Relaxed point defects in TiSi8N16Ge3 (Pm)

Each is one defect in a periodic cell, named by the atoms that it adds and removes. Nearby atoms may have rearranged, and its site needn't be the most stable one. Unless it was free, the lattice is the bulk crystal's, which may come from another functional.

N in place of one Ge atom (Ge11N65Si32Ti4, charge +2, atomic moments summing to 0.7 μB), loosely relaxed in r2SCAN:
112
Lattice="3.9092 5.9334 -6.6983 3.9092 -5.9334 -6.6983 -11.77 0 -6.7018" pbc="T T T"
Si -3.679 -0.023 -17.344
N -3.827 -0.008 -15.641
N 3.891 -0.008 -15.586
N -6.614 -1.509 -15.527
N -6.616 1.482 -15.505
N -1.065 -0.006 -15.437
Ti -5.616 -0.01 -14.993
Ti -5.616 2.974 -14.993
Ti -5.657 -2.984 -14.925
Si 2.309 -0.006 -14.904
Si 5.296 0.021 -14.601
Si -2.555 -2.966 -14.538
Si -2.518 -0.001 -14.519
Si -2.518 2.965 -14.519
N -2.577 -1.488 -13.602
N -2.545 1.482 -13.591
N 2.516 -0.013 -13.175
N -5.41 -0.002 -13.089
N -5.41 2.964 -13.089
N -5.441 -2.969 -13.036
Si 2.473 -1.502 -12.269
Si 2.493 1.48 -12.268
Si -5.375 -1.471 -12.16
Si -5.293 1.481 -12.194
Si -5.374 4.433 -12.16
Si -5.395 -4.453 -12.128
Si -2.389 -4.452 -11.879
Ge 5.537 -1.579 -11.871
Si -2.376 -1.484 -11.871
Si -2.325 1.482 -11.865
Si -2.376 4.446 -11.871
Ge 5.563 1.482 -11.814
N -1.583 -2.966 -11.426
N -1.53 -0.012 -11.418
N -1.53 2.975 -11.417
N 1.076 -1.489 -11.268
N 6.468 -0.078 -11.288
N 1.078 1.481 -11.288
N -6.843 -4.452 -11.16
N -3.967 -4.453 -11.17
N 3.834 -1.603 -11.172
N -3.961 -1.468 -11.178
N -6.835 -1.448 -11.181
N -3.906 1.48 -11.188
N 3.832 1.48 -11.172
N -6.835 4.411 -11.18
N -3.961 4.428 -11.177
N -6.674 1.481 -11.129
Ge 0.133 -2.966 -10.734
Ge 0.186 0.003 -10.711
Ge 0.186 2.96 -10.71
Si -7.589 -2.947 -10.646
Si -7.495 0.06 -10.649
Si -7.494 2.903 -10.649
Si 3.565 -1.509 -9.459
Si 3.582 1.481 -9.478
Ge -4.125 1.481 -9.352
Ge -4.109 -4.452 -9.329
Ge -4.113 -1.48 -9.337
Ge -4.113 4.442 -9.337
N 2.752 -2.966 -8.964
N -7.799 0.011 -8.98
N 2.785 0.002 -8.959
N -7.799 2.953 -8.98
N 2.785 2.961 -8.959
N -7.736 -2.961 -8.943
N -0.018 -2.96 -8.887
N -10.523 -1.461 -8.829
N -5.013 0 -8.77
N 0.022 0.056 -8.837
N 0.021 2.91 -8.837
N -5.013 2.963 -8.77
N -4.974 -2.964 -8.739
N -2.383 -1.474 -8.66
N -2.397 1.481 -8.667
N -2.383 4.437 -8.659
N -2.393 -4.452 -8.637
Si -1.6 -2.965 -8.207
Ti -9.567 0.014 -8.227
Si -1.598 0.008 -8.209
Si -1.599 2.954 -8.209
Si 1.387 -2.989 -7.904
Si 1.436 -0.056 -7.893
Si 1.436 3.021 -7.893
Si -6.464 -0.004 -7.84
N 1.463 -4.451 -6.961
N 1.473 -1.499 -6.984
N 1.473 4.464 -6.983
N -6.487 -1.481 -6.904
N -6.511 1.482 -6.915
N 1.704 1.484 -6.765
N -1.394 -2.96 -6.477
N -1.412 0 -6.488
N -1.41 2.96 -6.489
N -9.351 -0.004 -6.337
Si -1.438 -1.471 -5.571
Si -1.497 1.48 -5.573
N 2.331 1.482 -5.548
Ge 1.627 -1.39 -5.173
N 2.673 0.307 -4.944
N 2.671 2.656 -4.941
N -5.493 -0.004 -4.728
N -2.956 1.481 -4.676
N 2.559 -2.892 -4.591
N -2.834 -1.483 -4.569
N -0.075 -1.372 -4.473
N -0.174 1.477 -4.468
Ge -3.777 -0.005 -4.036
Si -0.345 -1.461 -2.76
Si -0.371 1.481 -2.758
N -1.158 -0.004 -2.265
N 1.216 1.482 -2.096

Ti in place of one N atom (Ge12N63Si32Ti5, charge +1, atomic moments summing to 1.7 μB), loosely relaxed in r2SCAN:
112
Lattice="3.9092 5.9334 -6.6983 3.9092 -5.9334 -6.6983 -11.77 0 -6.7018" pbc="T T T"
Si -3.637 0.004 -17.328
N -3.794 0.017 -15.631
N 3.903 0 -15.596
N -1.051 -0.003 -15.458
Ti -5.644 0.133 -15.161
Ti -5.642 2.834 -15.161
Ti -5.659 -2.935 -14.988
Si 2.312 -0.001 -14.939
Si 5.315 0.002 -14.612
Si -2.527 -2.965 -14.524
Si -2.496 0.003 -14.52
Si -2.496 2.966 -14.52
N -2.54 -1.479 -13.601
N -2.529 1.485 -13.582
Ti -7.369 1.485 -13.545
N 2.506 -0.004 -13.214
N -5.451 -2.957 -13.084
N -5.587 0.068 -13.116
N -5.587 2.897 -13.116
Si 2.49 -1.485 -12.292
Si 2.486 1.483 -12.296
Si -5.381 -4.451 -12.184
Si -5.417 -1.463 -12.202
Si -5.418 4.429 -12.202
Si -5.284 1.482 -12.118
Si -2.365 -4.45 -11.875
Si -2.365 -1.479 -11.877
Si -2.316 1.484 -11.862
Si -2.365 4.446 -11.877
Ge 5.553 -1.473 -11.808
Ge 5.571 1.483 -11.836
N -1.567 -2.962 -11.418
N -1.537 -0.006 -11.416
N -1.536 2.974 -11.415
N 1.065 -1.488 -11.326
N 1.06 1.484 -11.335
N -6.796 -4.45 -11.171
N -3.957 -4.451 -11.206
N -6.804 -1.481 -11.153
N 3.818 -1.492 -11.196
N -3.974 -1.44 -11.234
N 6.452 0.012 -11.156
N -6.827 1.483 -11.207
N -3.903 1.482 -11.162
N 3.837 1.482 -11.213
N -6.804 4.447 -11.153
N -3.974 4.404 -11.234
Ge 0.166 -2.965 -10.742
Ge 0.192 -0.002 -10.735
Ge 0.192 2.97 -10.734
Si -7.546 -2.971 -10.63
Si -7.583 -0.015 -10.618
Si -7.583 2.982 -10.617
Si 3.552 -1.497 -9.493
Si 3.635 1.482 -9.508
Ge -4.106 -4.45 -9.366
Ge -4.117 -1.476 -9.381
Ge -4.118 4.443 -9.381
Ge -4.099 1.483 -9.312
N 2.739 -2.97 -9.014
N 2.779 0.002 -8.982
N 2.779 2.964 -8.983
N -7.702 -2.981 -8.933
N -0.006 -2.964 -8.898
N -7.75 0.007 -8.931
N 0.015 0.011 -8.885
N -7.75 2.961 -8.931
N 0.014 2.96 -8.885
N -4.96 -2.964 -8.759
N 5.111 -1.455 -8.809
N -4.987 0.001 -8.764
N -4.987 2.966 -8.764
N -2.387 -4.45 -8.684
N -2.389 -1.478 -8.697
N -2.372 1.483 -8.675
N -2.389 4.445 -8.697
Ti -9.569 -0.032 -8.289
Si -1.597 -2.966 -8.241
Si -1.583 -0.004 -8.238
Si -1.584 2.971 -8.238
Si 1.406 -2.967 -7.915
Si 1.426 -0.01 -7.904
Si 1.426 2.978 -7.905
Si -6.436 0 -7.826
N 1.509 -4.449 -6.982
N 1.504 -1.493 -6.971
N 1.647 1.484 -6.963
N 1.503 4.461 -6.97
N -6.448 -1.486 -6.903
N -6.449 1.484 -6.902
N -1.403 -2.964 -6.515
N -1.394 0 -6.516
N -1.394 2.966 -6.515
N -9.36 -0.011 -6.386
Si -1.418 -1.482 -5.594
Si -1.443 1.482 -5.598
Ge 1.643 -1.495 -5.111
Ge 1.613 1.483 -5.077
N -5.476 -0.004 -4.72
N -2.879 1.483 -4.658
N -2.844 -1.479 -4.627
N 2.597 0 -4.623
N 2.597 2.965 -4.623
N 2.542 -2.979 -4.458
N -0.091 -1.477 -4.497
N -0.115 1.482 -4.492
Ge -3.743 -0.001 -4.043
Si -0.357 -1.471 -2.795
Si -0.367 1.482 -2.783
N -1.171 0.002 -2.316
N 1.201 -1.513 -2.109
N 1.222 1.483 -2.121

Ti in place of one N atom (Ge12N63Si32Ti5, charge +3, atomic moments summing to 1.7 μB), loosely relaxed in r2SCAN:
112
Lattice="3.9092 5.9334 -6.6983 3.9092 -5.9334 -6.6983 -11.77 0 -6.7018" pbc="T T T"
Si -3.653 0.001 -17.338
N -3.862 0.02 -15.623
N 3.902 -0.004 -15.588
N -1.088 -0.006 -15.508
Ti -5.608 2.93 -15.188
Ti -5.663 0.026 -15.07
Ti -5.634 -2.97 -14.958
Si 2.312 -0.004 -14.922
Si 5.3 0.006 -14.598
Si -2.508 -2.972 -14.539
Si -2.502 -0.002 -14.533
Si -2.467 2.969 -14.524
N -2.54 -1.485 -13.62
N -2.54 1.482 -13.612
N -5.474 -0.012 -13.161
N 2.52 -0.006 -13.189
N -5.594 2.925 -13.193
N -5.432 -2.984 -13.073
Si 2.484 -1.496 -12.283
Si 2.499 1.476 -12.268
Si -5.365 -4.467 -12.169
Si -5.374 -1.496 -12.189
Si -5.321 1.46 -12.222
Si -5.391 4.444 -12.216
Si -2.353 -4.455 -11.885
Si -2.351 -1.487 -11.888
Si -2.339 1.477 -11.884
Si -2.359 4.446 -11.892
Ge 5.544 -1.479 -11.821
Ge 5.575 1.474 -11.826
N -1.553 -2.968 -11.433
N -1.533 -0.003 -11.437
N -1.544 2.962 -11.443
N 1.076 -1.492 -11.296
N -6.849 1.486 -11.312
N 1.103 1.478 -11.266
N -6.797 -4.459 -11.163
N -3.943 -4.466 -11.205
N -6.8 -1.487 -11.188
N -3.949 -1.461 -11.223
N 3.825 -1.513 -11.183
N 6.45 -0.006 -11.174
N -3.944 1.48 -11.227
N -3.967 4.401 -11.248
N -6.792 4.454 -11.171
N 3.857 1.478 -11.147
Ge 0.172 2.96 -10.753
Si -7.538 -2.971 -10.651
Ge 0.165 -2.972 -10.729
Si -7.576 -0.018 -10.666
Ge 0.187 -0.006 -10.726
Si -7.545 2.98 -10.63
Si 3.559 -1.521 -9.489
Si 3.575 1.454 -9.469
Ge -4.095 -4.458 -9.366
Ge -4.091 -1.485 -9.374
Ge -4.1 1.478 -9.369
Ge -4.118 4.443 -9.393
N 2.763 -2.973 -8.968
N -7.718 0.021 -8.967
N -7.756 2.958 -8.954
N -7.705 -2.957 -8.937
N 0.002 -2.971 -8.885
N 5.17 -1.486 -8.864
N 0.025 0.009 -8.872
N 2.811 -0.02 -8.94
N -0.007 2.958 -8.903
N -4.957 -2.969 -8.779
N -10.53 -1.499 -8.823
N -4.974 -0.004 -8.797
N 2.852 2.944 -8.83
N -5.001 2.958 -8.818
N -2.389 -4.456 -8.662
N -2.376 -1.488 -8.677
N -2.382 1.475 -8.688
N -2.403 4.448 -8.681
Ti -9.513 0 -8.312
Si -1.589 -2.975 -8.221
Si -1.581 -0.007 -8.228
Si -1.606 2.965 -8.239
Si 1.4 -2.97 -7.892
Si 1.42 -0.027 -7.878
Si 1.351 2.981 -7.889
Si -6.403 0.002 -7.844
N 1.494 -4.451 -6.961
N 1.478 4.458 -6.969
N -6.445 -1.483 -6.921
N 1.498 -1.5 -6.944
N -6.441 1.483 -6.918
N 1.635 1.489 -6.946
Ti 3.91 2.203 -6.719
N -1.392 -2.977 -6.489
N -1.391 -0.005 -6.501
N -1.392 2.957 -6.513
N -9.347 -0.004 -6.407
Si -1.427 -1.489 -5.579
Si -1.458 1.477 -5.589
Ge 1.633 -1.509 -5.093
Ge 1.585 1.452 -5.048
N 2.696 2.944 -4.82
N -5.467 -0.011 -4.734
N -2.835 -1.488 -4.591
N 2.572 -0.015 -4.585
N -2.869 1.477 -4.624
N -0.1 -1.5 -4.466
N -0.13 1.481 -4.472
N 2.524 -2.992 -4.399
Ge -3.749 -0.006 -4.035
Si -0.354 -1.461 -2.776
Si -0.367 1.48 -2.764
N -1.146 -0.004 -2.265
N 1.253 1.488 -2.159

Ti in place of one N atom (Ge12N63Si32Ti5, charge +5), loosely relaxed in r2SCAN:
112
Lattice="3.9092 5.9334 -6.6983 3.9092 -5.9334 -6.6983 -11.77 0 -6.7018" pbc="T T T"
Si -3.628 0.008 -17.311
N -3.831 0.01 -15.598
N 3.906 -0.002 -15.582
N -1.073 -0.003 -15.518
Ti -5.632 0.032 -15.121
Ti -5.629 2.932 -15.122
Ti -5.631 -2.965 -14.969
Si 2.299 -0.005 -14.963
Si 5.304 0.013 -14.593
Si -2.498 -2.968 -14.541
Si -2.464 -0.001 -14.522
Si -2.463 2.972 -14.522
N -2.518 -1.484 -13.625
N -2.521 1.485 -13.607
N -5.628 0.034 -13.155
N 2.457 -0.012 -13.22
Ti -7.935 1.476 -13.223
N -5.631 2.929 -13.154
N -5.461 -2.978 -13.084
Si 2.547 1.483 -12.391
Si 2.489 -1.493 -12.283
Si -5.368 -4.452 -12.159
Si -5.396 -1.493 -12.198
Si -5.275 1.482 -12.217
Si -5.396 4.458 -12.199
Si -2.344 -4.45 -11.892
Si -2.33 -1.483 -11.901
Si -2.3 1.484 -11.889
Si -2.33 4.45 -11.901
Ge 5.574 -1.464 -11.813
Ge 5.588 1.482 -11.804
N -1.475 0.013 -11.454
N -1.474 2.956 -11.454
N -1.544 -2.959 -11.434
N -3.944 -1.424 -11.267
N -6.831 1.484 -11.295
N -3.944 4.389 -11.267
N -3.936 -4.451 -11.219
N 1.118 -1.485 -11.241
N 3.839 -1.489 -11.182
N -3.904 1.482 -11.233
N 3.839 1.482 -11.225
N -6.794 -4.45 -11.141
N -6.776 -1.504 -11.141
N 6.439 0.009 -11.089
N -6.777 4.469 -11.141
N 1.348 1.483 -10.997
Ge 0.166 -2.968 -10.725
Ge 0.197 -0.028 -10.683
Ge 0.198 2.995 -10.682
Si -7.536 -2.976 -10.611
Si -7.523 -0.039 -10.617
Si -7.525 3.005 -10.616
Si 2.862 1.483 -9.861
Si 3.569 -1.506 -9.481
Ge -4.099 -4.449 -9.384
Ge -4.114 -1.475 -9.413
Ge -4.101 1.484 -9.371
Ge -4.115 4.443 -9.413
N -7.738 -2.971 -8.899
N -0.003 -2.96 -8.884
N 2.784 -2.964 -8.937
N 5.176 -1.484 -8.868
N -7.759 0.014 -8.949
N -5.018 0.007 -8.859
N 2.834 0.037 -8.874
N 2.834 2.929 -8.874
N -7.76 2.956 -8.949
N -5.018 2.962 -8.859
N -4.981 -2.962 -8.818
N 0.014 0.022 -8.845
N 0.013 2.949 -8.846
N -2.39 -4.45 -8.693
N -2.393 -1.472 -8.716
N -2.384 1.484 -8.692
N -2.394 4.44 -8.715
Si -1.61 -2.961 -8.265
Ti -9.54 -0.001 -8.27
Si -1.612 -0.003 -8.228
Si -1.612 2.97 -8.228
Si 1.395 -2.98 -7.895
Si -6.407 0.005 -7.843
Si 1.388 -0.045 -7.839
Si 1.387 3.012 -7.841
N 1.475 -4.45 -6.942
N -6.426 -1.479 -6.926
N 1.482 -1.516 -6.946
N -6.433 1.485 -6.926
N 1.666 1.484 -6.9
N 1.481 4.482 -6.946
N -1.452 -2.955 -6.522
N -1.405 0.001 -6.506
N -1.404 2.966 -6.506
N -9.37 0.008 -6.386
Si -1.42 -1.474 -5.585
Si -1.483 1.483 -5.6
Ge 1.665 -1.505 -5.114
N 2.746 0.044 -4.861
Ge 1.548 1.481 -4.939
N 2.746 2.919 -4.863
N -5.452 -0.006 -4.736
N -2.869 1.484 -4.614
N -2.791 -1.482 -4.543
N -0.071 -1.48 -4.483
N -0.172 1.482 -4.463
N 2.528 -2.979 -4.385
Ge -3.742 0.003 -4.027
Si -0.339 -1.462 -2.782
Si -0.373 1.482 -2.749
N 1.305 1.483 -2.293
N 1.267 -1.485 -2.168
N -1.126 -0.004 -2.238

Ti in place of one N atom (Ge12N63Si32Ti5, charge -1, atomic moments summing to 1.6 μB), loosely relaxed in r2SCAN:
112
Lattice="3.9092 5.9334 -6.6983 3.9092 -5.9334 -6.6983 -11.77 0 -6.7018" pbc="T T T"
Si -3.621 0.002 -17.331
N -3.744 0.003 -15.648
N 3.905 -0.001 -15.586
N -1.014 0 -15.42
Ti -5.626 0.216 -15.198
Ti -5.635 2.738 -15.204
Ti -5.682 -2.89 -15.005
Si 2.312 0.001 -14.93
Si 5.32 0.007 -14.597
Si -2.539 -2.962 -14.533
Si -2.491 0.003 -14.525
Si -2.494 2.964 -14.525
N -2.521 -1.481 -13.596
Ti -7.355 1.48 -13.559
N -2.506 1.484 -13.577
N 2.504 0.001 -13.204
N -5.436 -2.956 -13.093
N -5.518 0.053 -13.106
N -5.519 2.909 -13.108
Si 2.485 -1.485 -12.289
Si 2.499 1.483 -12.268
Si -5.381 -4.451 -12.209
Si -5.404 -1.455 -12.222
Si -5.282 1.482 -12.152
Si -5.405 4.418 -12.224
Si -2.368 -4.45 -11.878
Si -2.365 -1.482 -11.875
Si -2.324 1.484 -11.859
Si -2.365 4.448 -11.876
Ge 5.553 -1.479 -11.804
Ge 5.573 1.481 -11.784
N -1.566 -2.967 -11.409
N -1.543 -0.007 -11.405
N 1.042 1.484 -11.352
N -1.542 2.975 -11.404
N 1.047 -1.489 -11.34
N -6.793 -4.45 -11.196
N -3.957 -4.452 -11.209
N -6.795 -1.478 -11.171
N -3.964 -1.457 -11.223
N 3.81 -1.499 -11.202
N 6.475 -0.008 -11.189
N -6.812 1.482 -11.198
N -3.904 1.482 -11.16
N 3.834 1.482 -11.174
N -6.794 4.442 -11.172
N -3.965 4.419 -11.225
Ge 0.164 -2.965 -10.732
Ge 0.188 0 -10.729
Ge 0.189 2.968 -10.727
Si -7.532 -2.97 -10.63
Si -7.57 -0.011 -10.624
Si -7.57 2.977 -10.625
Si 3.543 -1.486 -9.492
Ge -4.101 -4.45 -9.368
Ge -4.118 -1.48 -9.38
Si 3.651 1.489 -9.431
Ge -4.118 4.445 -9.382
Ge -4.113 1.483 -9.325
N 2.728 -2.974 -9.015
N 2.712 -0.015 -9.032
N 2.701 2.988 -9.044
N -7.658 -2.97 -8.948
N -0.004 -2.963 -8.888
N -7.745 0.005 -8.941
N -0.008 0.012 -8.884
N -7.744 2.963 -8.942
N -0.012 2.958 -8.883
N 5.086 -1.427 -8.818
N -4.982 -0.003 -8.756
N -4.982 2.969 -8.755
N -2.376 -4.449 -8.687
N -4.926 -2.967 -8.725
N -2.389 -1.48 -8.684
N -2.39 1.483 -8.665
N -2.39 4.448 -8.685
Ti -9.594 -0.079 -8.306
Si -1.596 -2.967 -8.231
Si -1.598 -0.001 -8.232
Si -1.601 2.969 -8.232
Si 1.412 -2.97 -7.899
Si 1.414 -0.011 -7.914
Si 1.412 2.982 -7.916
Si -6.449 -0.004 -7.835
N 1.5 -4.448 -6.957
N 1.488 -1.488 -6.969
N 1.592 1.486 -6.972
N 1.488 4.457 -6.969
N -6.43 -1.485 -6.898
N -6.443 1.484 -6.904
N -1.404 -2.968 -6.505
N -1.408 0.003 -6.51
N -1.41 2.964 -6.511
N -9.345 -0.013 -6.394
Si -1.423 -1.481 -5.59
Si -1.441 1.483 -5.586
Ge 1.643 -1.491 -5.105
Ge 1.619 1.483 -5.086
N -5.476 0 -4.711
N -2.883 1.484 -4.652
N -2.863 -1.478 -4.644
N 2.587 0.003 -4.603
N 2.587 2.962 -4.602
N 2.561 -2.963 -4.484
N -0.099 -1.467 -4.503
N -0.113 1.484 -4.488
Ge -3.745 -0.001 -4.035
Si -0.369 -1.478 -2.793
Si -0.355 1.484 -2.772
N -1.183 0.011 -2.318
N 1.172 -1.544 -2.112
N 1.221 1.483 -2.103

Ti in place of one N atom (Ge12N63Si32Ti5, charge -3), loosely relaxed in r2SCAN:
112
Lattice="3.9092 5.9334 -6.6983 3.9092 -5.9334 -6.6983 -11.77 0 -6.7018" pbc="T T T"
Si -3.598 -0.007 -17.368
N -3.646 -0.001 -15.69
N 3.901 0.004 -15.577
N -0.954 0 -15.383
Ti -5.72 2.63 -15.322
Ti -5.513 0.069 -15.155
Ti -5.648 -2.845 -15
Si 2.31 0.005 -14.921
Si 5.319 0.023 -14.576
Si -2.529 -2.96 -14.547
Si -2.454 0.002 -14.528
Si -2.508 2.963 -14.537
Ti -7.237 1.493 -13.702
N -2.488 -1.485 -13.593
N -2.484 1.481 -13.581
N 2.49 0.012 -13.195
N -5.397 -2.97 -13.076
N -5.455 0.019 -13.09
N -5.481 2.912 -13.141
Si 2.476 -1.477 -12.286
Si -5.394 4.405 -12.276
Si -5.372 -4.463 -12.223
Si -5.39 -1.474 -12.227
Si -5.308 1.488 -12.2
Si 2.502 1.491 -12.238
Si -2.366 -4.45 -11.88
Si -2.361 -1.483 -11.872
Si -2.333 1.487 -11.863
Si -2.36 4.446 -11.883
Ge 5.546 -1.491 -11.804
Ge 5.551 1.461 -11.697
N -1.559 -2.969 -11.401
N -1.549 -0.005 -11.395
N 1.017 1.488 -11.364
N -1.545 2.974 -11.4
N 1.035 -1.481 -11.338
N 6.518 -0.041 -11.26
N -3.949 -4.46 -11.204
N -6.789 -4.448 -11.218
N -6.797 -1.485 -11.192
N -3.951 -1.475 -11.21
N 3.795 -1.49 -11.207
N -6.814 1.479 -11.218
N -3.917 1.479 -11.182
N -6.775 4.434 -11.209
N -3.957 4.422 -11.238
N 3.805 1.493 -11.12
Ge 0.168 -2.961 -10.711
Si -7.564 -0.007 -10.652
Ge 0.18 0.007 -10.716
Si -7.552 2.972 -10.654
Ge 0.191 2.977 -10.709
Si -7.527 -2.974 -10.622
Si 3.515 -1.469 -9.49
Ge -4.088 -4.446 -9.367
Ge -4.116 -1.484 -9.375
Ge -4.125 1.478 -9.356
Ge -4.112 4.446 -9.402
Si 3.662 1.528 -9.323
N 2.575 3.048 -9.133
N -7.654 -2.961 -8.951
N 2.701 -2.974 -9.016
N -7.726 0.007 -8.963
N 2.689 -0.011 -9.018
N -7.705 2.97 -8.97
N -0.006 -2.957 -8.869
N -0.019 0.012 -8.874
N -0.051 2.952 -8.876
N 5.03 -1.438 -8.821
N -10.547 1.494 -8.782
N -2.364 -4.44 -8.683
N -4.911 -2.971 -8.706
N -2.388 -1.477 -8.669
N -4.972 -0.005 -8.749
N -2.408 1.481 -8.662
N -4.957 2.971 -8.749
N -2.391 4.454 -8.682
Ti -9.6 -0.096 -8.346
Si -1.595 -2.96 -8.214
Si -1.606 0.007 -8.223
Si -1.627 2.967 -8.226
Si 1.413 -2.973 -7.871
Si 1.411 -0.002 -7.899
Si 1.386 2.996 -7.926
Si -6.455 -0.004 -7.847
N 1.544 1.501 -6.97
N 1.452 4.46 -6.968
N 1.478 -4.443 -6.914
N -6.415 -1.482 -6.902
N 1.469 -1.483 -6.95
N -6.427 1.486 -6.906
N -1.412 -2.963 -6.49
N -1.419 0.015 -6.502
N -1.437 2.969 -6.505
N -9.314 -0.011 -6.407
Si -1.432 -1.472 -5.58
Si -1.435 1.492 -5.569
Ge 1.627 -1.493 -5.08
Ge 1.63 1.481 -5.088
N -2.9 -1.466 -4.678
N -5.475 0.002 -4.707
N -2.887 1.49 -4.647
N 2.584 2.96 -4.593
N 2.551 -2.964 -4.461
N -0.118 -1.443 -4.494
N 2.552 -0.004 -4.54
N -0.109 1.5 -4.478
Ge -3.747 0.007 -4.024
Si -0.403 -1.469 -2.776
Si -0.336 1.499 -2.748
N -1.202 0.039 -2.311
N 1.12 -1.567 -2.08

Ti in place of one N atom (Ge12N63Si32Ti5, charge +2, atomic moments summing to 0.9 μB), loosely relaxed in r2SCAN:
112
Lattice="3.9092 5.9334 -6.6983 3.9092 -5.9334 -6.6983 -11.77 0 -6.7018" pbc="T T T"
Si -3.629 0.004 -17.362
N -3.772 -0.004 -15.655
N 3.906 0.004 -15.59
N -6.634 -1.436 -15.49
N -1.037 0.002 -15.46
Ti -5.567 0.092 -15.13
Ti -5.624 -2.944 -15.007
Ti -5.618 2.883 -15.03
Si 2.32 0.008 -14.917
Si 5.309 0.005 -14.6
Si -2.514 -2.966 -14.548
Si -2.469 0.001 -14.525
Si -2.502 2.973 -14.528
N -2.542 -1.484 -13.618
N -2.542 1.486 -13.606
N -5.574 0.031 -13.153
N 2.522 0.007 -13.187
N -5.435 -2.962 -13.103
N -5.459 2.973 -13.13
Si 2.492 -1.479 -12.274
Si 2.502 1.489 -12.262
Si -5.364 -4.436 -12.177
Si -5.39 -1.48 -12.207
Si -5.324 1.504 -12.211
Si -5.371 4.455 -12.189
Si -2.357 -4.445 -11.887
Si -2.362 -1.479 -11.892
Si -2.342 1.491 -11.88
Si -2.352 4.455 -11.886
Ge 5.543 -1.453 -11.803
Ge 5.565 1.492 -11.833
N -1.557 -2.957 -11.436
N -1.548 0.003 -11.44
N -1.538 2.972 -11.429
N 1.075 -1.478 -11.296
N -6.851 1.478 -11.306
N 1.08 1.487 -11.296
N -6.791 -4.44 -11.172
N -3.945 -4.436 -11.203
N -6.793 -1.485 -11.173
N 3.815 -1.476 -11.159
N -3.965 -1.449 -11.238
N 6.457 0.025 -11.158
N -3.944 1.48 -11.214
N 3.852 1.485 -11.15
N -3.948 4.438 -11.217
N -6.794 4.452 -11.188
Ge 0.171 0.007 -10.753
Ge 0.162 -2.958 -10.736
Si -7.578 2.985 -10.669
Ge 0.185 2.972 -10.728
Si -7.561 -2.968 -10.647
Si -7.552 -0.015 -10.628
Si 3.564 -1.491 -9.46
Ge -4.096 -4.442 -9.363
Ge -4.12 -1.473 -9.385
Ge -4.106 1.488 -9.364
Si 3.647 1.519 -9.439
Ge -4.095 4.45 -9.372
N 2.762 -2.964 -8.972
N -7.765 0.011 -8.954
N -7.733 2.95 -8.974
N 2.783 2.989 -8.969
N -7.739 -2.973 -8.94
N -0.011 -2.958 -8.895
N -0.011 0.014 -8.902
N 0.011 2.957 -8.877
N -4.982 -2.96 -8.783
N -5.012 0.01 -8.816
N 2.833 0.023 -8.848
N -4.988 2.971 -8.801
N -2.386 -4.444 -8.664
N -2.404 -1.479 -8.675
N -2.392 1.491 -8.674
N -2.382 4.453 -8.669
Ti -9.56 -0.025 -8.262
Si -1.597 -2.962 -8.221
Si -1.606 0.002 -8.236
Si -1.587 2.973 -8.225
Si 1.393 -2.972 -7.908
Si 1.36 -0.014 -7.898
Si 1.421 2.997 -7.899
Si -6.435 0.007 -7.842
N 1.483 -4.447 -6.971
N 1.469 -1.493 -6.976
N 1.631 1.483 -6.957
N 1.483 4.469 -6.956
N -6.449 -1.475 -6.916
N -6.451 1.488 -6.919
Ti 3.898 0.774 -6.711
N -1.387 -2.963 -6.492
N -1.389 0.009 -6.513
N -1.388 2.97 -6.499
N -9.338 0.011 -6.375
Si -1.42 -1.473 -5.584
Si -1.454 1.488 -5.59
Ge 1.635 -1.495 -5.128
Ge 1.583 1.508 -5.058
N 2.689 0.018 -4.817
N -5.462 0.005 -4.737
N -2.838 -1.476 -4.611
N -2.87 1.489 -4.629
N 2.583 2.981 -4.628
N 2.553 -2.967 -4.506
N -0.083 -1.452 -4.485
N -0.13 1.483 -4.472
Ge -3.744 0.003 -4.036
Si -0.346 -1.46 -2.783
Si -0.363 1.487 -2.762
N -1.146 0.008 -2.274
N 1.256 1.478 -2.162
N 1.243 -1.515 -2.139
